Relaxed structures from a DFT study of the aqueous oxidation of the Si-Si bond of SiF-Si under the dimer of a nine-atom cage cut from Si(100) and capped with H (a cluster model of silicon) by peracetic acid; 3 further explicit waters, multistep oxidation

They can include metastable forms and fragments. Learned potentials proposed many of the starting structures.

The reactants' complex (2 C, 1 F, 23 H, 6 O and 9 Si atoms, singlet), relaxed in B3LYP-D4 in a continuum of water:
41
pbc="F F F"
F -1.429 0.08 -2.105
Si -0.187 -0.868 -1.556
Si 0.511 -2.412 -3.19
Si 2.703 -2.785 -2.42
Si 3.435 -0.552 -2.342
Si 1.743 0.407 -1.016
Si 2.3 -0.224 1.18
Si 1.404 -2.394 1.251
Si 2.659 -3.706 -0.252
Si -0.747 -2.157 0.331
O -0.863 1.191 0.844
O -1.072 1.062 2.249
C -2.377 1.082 2.594
C -2.536 0.813 4.059
O -3.28 1.272 1.805
O -3.369 1.862 -0.939
O -2.186 4.317 -1.159
O -0.187 3.682 0.548
H 0.559 -1.801 -4.548
H -0.342 -3.629 -3.238
H 3.498 -3.656 -3.329
H 3.455 0.008 -3.722
H 4.787 -0.381 -1.745
H 1.555 1.868 -1.221
H 3.779 -0.259 1.351
H 1.734 0.665 2.225
H 1.409 -3.024 2.601
H 4.057 -3.828 0.248
H 2.08 -5.077 -0.319
H -1.307 -3.473 -0.083
H -1.705 -1.506 1.257
H -2.806 4.986 -0.831
H -3.309 1.481 4.462
H -1.592 0.938 4.604
H -2.882 -0.227 4.172
H -3.252 1.639 0.01
H -2.756 1.262 -1.399
H -2.677 3.456 -1.101
H -0.88 4.006 -0.088
H -0.579 2.164 0.754
H 0.65 3.719 0.058

The products' complex (2 C, 1 F, 23 H, 6 O and 9 Si atoms, singlet), relaxed in B3LYP-D4 in a continuum of water:
41
pbc="F F F"
F -0.023 0.467 -2.48
Si -0.711 -0.288 -1.213
Si -2.858 -1.123 -1.735
Si -2.924 -3.027 -0.356
Si -0.8 -3.946 -0.77
Si 0.614 -2.091 -0.441
Si 0.797 -1.832 1.886
Si -1.292 -1.004 2.576
Si -3.032 -2.447 1.921
Si -1.543 1.051 1.465
O -0.868 0.891 -0.063
O 2.538 2.562 -1.8
C 2.749 1.358 -1.651
C 3.252 0.467 -2.748
O 2.573 0.741 -0.499
O 2.154 2.151 1.643
O 0.009 3.503 -1.049
O 0.795 4.495 1.365
H -3.924 -0.124 -1.461
H -2.918 -1.541 -3.162
H -4.048 -3.943 -0.697
H -0.717 -4.443 -2.171
H -0.468 -5.065 0.151
H 1.919 -2.22 -1.137
H 1.87 -0.871 2.251
H 1.094 -3.141 2.527
H -1.361 -0.786 4.048
H -4.334 -1.787 2.219
H -2.958 -3.699 2.724
H -0.834 2.16 2.138
H -2.97 1.425 1.294
H -0.397 2.654 -0.791
H 2.776 -0.521 -2.694
H 3.08 0.931 -3.727
H 4.336 0.323 -2.604
H 2.351 1.374 0.265
H 1.685 3.025 1.593
H 0.413 4.222 0.492
H 0.914 3.244 -1.327
H 0.041 4.51 1.975
H 3.016 2.343 2.04

An intermediate (2 C, 1 F, 23 H, 6 O and 9 Si atoms, singlet), relaxed in B3LYP-D4 in a continuum of water:
41
pbc="F F F"
F -0.829 0.626 -2.338
Si -0.205 -0.34 -1.096
Si 0.654 -1.919 -2.734
Si 2.514 -2.929 -1.711
Si 3.607 -0.95 -1.079
Si 1.849 0.185 -0.01
Si 1.725 -0.897 2.079
Si 0.447 -2.792 1.543
Si 1.835 -4.126 0.192
Si -1.311 -1.988 0.195
O -1.142 1.117 -0.099
O -1.015 0.892 1.306
C -2.135 1.182 1.995
C -1.979 0.806 3.436
O -3.132 1.661 1.487
O -0.398 3.285 -3.095
O -3.076 4.217 0.24
O -0.714 3.561 -0.548
H 1.182 -1.254 -3.969
H -0.323 -2.941 -3.218
H 3.343 -3.801 -2.594
H 4.079 -0.24 -2.303
H 4.783 -1.135 -0.185
H 2.079 1.652 0.131
H 3.078 -1.301 2.562
H 1.105 -0.067 3.144
H -0.016 -3.571 2.728
H 3.021 -4.577 0.976
H 1.1 -5.352 -0.235
H -1.82 -3.094 -0.665
H -2.455 -1.534 1.034
H -3.263 3.339 0.634
H -0.928 0.837 3.751
H -2.345 -0.228 3.552
H -2.595 1.471 4.053
H 0.494 3.483 -3.422
H -0.452 2.31 -3.063
H -3.736 4.33 -0.463
H -1.634 3.945 -0.324
H -0.816 2.549 -0.328
H -0.578 3.586 -1.559

A reactant or product on its own (1 F, 13 H, 1 O and 9 Si atoms, singlet), relaxed in B3LYP-D4 in a continuum of water:
24
pbc="F F F"
F 1.518 3.419 0.098
Si 1.015 1.869 0.131
O 2.077 1.054 -0.818
Si 2.411 -0.435 -1.486
Si 0.382 -1.619 -1.538
Si -0.202 -2.348 0.623
Si -0.708 -0.596 2.111
Si -2.359 0.76 1.128
Si -1.196 1.669 -0.705
Si -1.147 -0.023 -2.337
Si 1.067 0.936 2.296
H 3.456 -1.094 -0.662
H 2.951 -0.201 -2.848
H 0.491 -2.797 -2.443
H -1.404 -3.222 0.52
H 0.913 -3.17 1.171
H -1.113 -1.165 3.427
H -3.559 -0.004 0.696
H -2.786 1.824 2.078
H -1.753 2.956 -1.203
H -0.668 0.507 -3.643
H -2.507 -0.595 -2.528
H 0.736 1.956 3.327
H 2.384 0.319 2.604
